Relaxed structures from a DFT study of cyclo[CH2CHCHCHCHCH] adsorbed on Rh(111) precovered with 7.9 CO per nm²

They can include metastable forms and reference structures, such as a clean host or a free molecule. Learned potentials proposed many of the starting structures, and made any amorphous part.

A slab (C14H7O8Rh64), relaxed in rev-vdW-DF2 with the first 32 atoms held:
93
Lattice="10.7803 0 0 -5.3901 9.336 0 0 0 22.5" pbc="T T F"
Rh 0 1.556 6
Rh 2.695 1.556 6
Rh 5.39 1.556 6
Rh 8.085 1.556 6
Rh -1.347 3.89 6
Rh 1.347 3.89 6
Rh 4.043 3.89 6
Rh 6.738 3.89 6
Rh -2.695 6.224 6
Rh 0 6.224 6
Rh 2.695 6.224 6
Rh 5.39 6.224 6
Rh -4.043 8.558 6
Rh -1.348 8.558 6
Rh 1.348 8.558 6
Rh 4.043 8.558 6
Rh 1.347 0.778 8.2
Rh 4.043 0.778 8.2
Rh 6.738 0.778 8.2
Rh 9.433 0.778 8.2
Rh 0 3.112 8.2
Rh 2.695 3.112 8.2
Rh 5.39 3.112 8.2
Rh 8.085 3.112 8.2
Rh -1.347 5.446 8.2
Rh 1.347 5.446 8.2
Rh 4.043 5.446 8.2
Rh 6.738 5.446 8.2
Rh -2.695 7.78 8.2
Rh 0 7.78 8.2
Rh 2.695 7.78 8.2
Rh 5.39 7.78 8.2
Rh 2.69 0.008 10.349
Rh -0.003 0.006 10.352
Rh 5.386 0.005 10.366
Rh 8.088 0.001 10.353
Rh -1.344 2.337 10.366
Rh 1.336 2.338 10.369
Rh 6.728 2.342 10.371
Rh 4.036 2.352 10.393
Rh -0.001 4.665 10.377
Rh 2.692 4.656 10.388
Rh 5.388 4.673 10.405
Rh 8.083 4.656 10.384
Rh -1.355 6.993 10.364
Rh 1.351 6.986 10.362
Rh 4.045 6.998 10.361
Rh 6.728 7 10.372
Rh 4.065 8.546 12.544
Rh -4.075 8.559 12.547
Rh 5.383 1.535 12.635
Rh 2.708 1.573 12.649
Rh 8.048 1.561 12.624
Rh 6.704 3.896 12.621
Rh -2.719 6.231 12.571
Rh 2.705 6.244 12.555
Rh -1.397 8.576 12.61
Rh 1.38 8.565 12.623
Rh -0.022 1.547 12.701
Rh -1.375 3.884 12.657
Rh 1.353 3.876 12.665
Rh 4.066 3.948 12.727
Rh -0.007 6.245 12.715
Rh 5.423 6.228 12.733
C -1.525 7.128 14.029
C 1.552 7.115 14.035
C 5.385 9.259 13.984
C 3.847 0.611 14.087
C 6.869 0.641 14.076
C 9.21 2.378 14.08
C 1.741 2.52 14.139
C -0.013 4.698 14.077
C 6.305 3.769 14.738
C 4.847 3.64 14.79
C 4.024 4.798 14.813
C 4.649 6.117 14.776
C 6.061 6.232 14.884
H 4.028 6.979 15.018
H 6.824 2.881 15.095
H 4.428 2.707 15.165
H 3.005 4.729 15.199
H -2.857 5.14 15.169
O -1.613 7.1 15.207
O 1.656 7.052 15.212
H 6.464 7.205 15.166
O 5.372 9.176 15.169
O 3.905 0.628 15.264
O 6.809 0.675 15.254
O 9.215 2.368 15.259
O 1.708 2.486 15.313
O -0.021 4.694 15.255
C 6.845 5.039 15.331
H 6.734 4.985 16.442

A slab (C14H7O8Rh64), relaxed in rev-vdW-DF2 with the first 32 atoms held:
93
Lattice="10.7803 0 0 -5.3901 9.336 0 0 0 22.5" pbc="T T F"
Rh 0 1.556 6
Rh 2.695 1.556 6
Rh 5.39 1.556 6
Rh 8.085 1.556 6
Rh -1.347 3.89 6
Rh 1.347 3.89 6
Rh 4.043 3.89 6
Rh 6.738 3.89 6
Rh -2.695 6.224 6
Rh 0 6.224 6
Rh 2.695 6.224 6
Rh 5.39 6.224 6
Rh -4.043 8.558 6
Rh -1.348 8.558 6
Rh 1.348 8.558 6
Rh 4.043 8.558 6
Rh 1.347 0.778 8.2
Rh 4.043 0.778 8.2
Rh 6.738 0.778 8.2
Rh 9.433 0.778 8.2
Rh 0 3.112 8.2
Rh 2.695 3.112 8.2
Rh 5.39 3.112 8.2
Rh 8.085 3.112 8.2
Rh -1.347 5.446 8.2
Rh 1.347 5.446 8.2
Rh 4.043 5.446 8.2
Rh 6.738 5.446 8.2
Rh -2.695 7.78 8.2
Rh 0 7.78 8.2
Rh 2.695 7.78 8.2
Rh 5.39 7.78 8.2
Rh 2.689 0.002 10.364
Rh 5.401 0.005 10.363
Rh 8.095 0.006 10.382
Rh 1.342 2.339 10.352
Rh 4.047 2.348 10.365
Rh 6.74 2.335 10.377
Rh 9.424 2.341 10.362
Rh -0.008 4.668 10.351
Rh 2.692 4.675 10.359
Rh 5.399 4.673 10.39
Rh 8.083 4.662 10.373
Rh -1.355 6.996 10.353
Rh 1.354 7.002 10.373
Rh 4.037 7 10.406
Rh 6.717 6.996 10.398
Rh 5.385 9.334 10.367
Rh 1.336 3.932 12.542
Rh 4.007 3.911 12.55
Rh 0.005 6.214 12.548
Rh 0.001 1.538 12.633
Rh 2.659 1.597 12.629
Rh -1.35 8.526 12.612
Rh 4.042 8.547 12.612
Rh -4.039 8.588 12.617
Rh 1.341 8.556 12.577
Rh 5.365 1.558 12.715
Rh 8.098 1.552 12.658
Rh -1.331 3.886 12.694
Rh 6.738 3.917 12.661
Rh -2.726 6.245 12.654
Rh 5.313 6.238 12.742
Rh 2.66 6.27 12.734
C 3.83 2.48 14.034
C 0.051 4.727 13.982
C -0.037 9.149 14.029
C 1.395 0.955 14.08
C 9.497 2.163 14.083
C 6.705 2.335 14.076
C 7.648 4.96 14.146
C -2.424 7.679 14.093
C 4.327 8.29 14.733
C 3.131 5.678 14.783
C 4.586 5.802 14.822
C 5.174 7.096 14.789
C 2.321 6.841 14.883
H 2.698 4.708 15.028
H 4.832 9.187 15.089
O 3.834 2.608 15.211
O 0.126 4.761 15.168
H 5.155 4.957 15.217
H 1.277 6.7 15.164
H 6.191 7.208 15.166
H 2.33 9.001 15.161
O 0.026 9.087 15.209
O 1.393 0.882 15.257
O 9.501 2.17 15.263
O 6.717 2.321 15.254
O 7.7 4.942 15.319
O -2.487 7.738 15.268
C 2.958 8.12 15.326
H 3.06 8.055 16.436

A slab (C14H7O8Rh64), relaxed in rev-vdW-DF2 with the first 32 atoms held:
93
Lattice="10.7803 0 0 -5.3901 9.336 0 0 0 22.5" pbc="T T F"
Rh 0 1.556 6
Rh 2.695 1.556 6
Rh 5.39 1.556 6
Rh 8.085 1.556 6
Rh -1.347 3.89 6
Rh 1.347 3.89 6
Rh 4.043 3.89 6
Rh 6.738 3.89 6
Rh -2.695 6.224 6
Rh 0 6.224 6
Rh 2.695 6.224 6
Rh 5.39 6.224 6
Rh -4.043 8.558 6
Rh -1.348 8.558 6
Rh 1.348 8.558 6
Rh 4.043 8.558 6
Rh 1.347 0.778 8.2
Rh 4.043 0.778 8.2
Rh 6.738 0.778 8.2
Rh 9.433 0.778 8.2
Rh 0 3.112 8.2
Rh 2.695 3.112 8.2
Rh 5.39 3.112 8.2
Rh 8.085 3.112 8.2
Rh -1.347 5.446 8.2
Rh 1.347 5.446 8.2
Rh 4.043 5.446 8.2
Rh 6.738 5.446 8.2
Rh -2.695 7.78 8.2
Rh 0 7.78 8.2
Rh 2.695 7.78 8.2
Rh 5.39 7.78 8.2
Rh 2.69 0 10.363
Rh 5.402 0.003 10.363
Rh 8.096 0.004 10.382
Rh 1.343 2.338 10.351
Rh 4.048 2.347 10.365
Rh 6.741 2.334 10.377
Rh 9.425 2.34 10.363
Rh -0.007 4.667 10.351
Rh 2.694 4.674 10.359
Rh 5.4 4.671 10.39
Rh 8.084 4.66 10.372
Rh -1.353 6.995 10.353
Rh 1.355 7 10.373
Rh 4.038 6.998 10.405
Rh 6.718 6.994 10.397
Rh 5.386 9.333 10.368
Rh 1.338 3.929 12.541
Rh 4.01 3.906 12.55
Rh 0.009 6.21 12.549
Rh 0.004 1.535 12.634
Rh 2.661 1.593 12.628
Rh -1.347 8.523 12.612
Rh 4.045 8.542 12.614
Rh -4.036 8.584 12.617
Rh 1.345 8.552 12.577
Rh 8.101 1.547 12.659
Rh 5.368 1.554 12.714
Rh -1.331 3.884 12.698
Rh 6.741 3.912 12.66
Rh -2.723 6.242 12.651
Rh 5.317 6.233 12.736
Rh 2.664 6.265 12.734
C 3.836 2.471 14.034
C 0.057 4.72 13.983
C -0.03 9.138 14.03
C 1.398 0.954 14.081
C 9.498 2.144 14.088
C 6.707 2.329 14.075
C 7.686 4.941 14.139
C -2.424 7.676 14.092
C 4.341 8.271 14.733
C 3.141 5.661 14.78
C 4.596 5.781 14.817
C 5.186 7.075 14.787
C 2.333 6.825 14.885
H 2.705 4.692 15.023
H 4.849 9.166 15.091
O 3.839 2.597 15.21
O 0.134 4.752 15.169
H 5.165 4.935 15.207
H 1.29 6.686 15.166
H 6.203 7.183 15.165
H 2.346 8.984 15.164
O 0.035 9.077 15.21
O 1.397 0.879 15.258
O 9.503 2.152 15.267
O 6.718 2.317 15.254
O 7.737 4.923 15.313
O -2.486 7.733 15.266
C 2.973 8.102 15.328
H 3.076 8.036 16.438
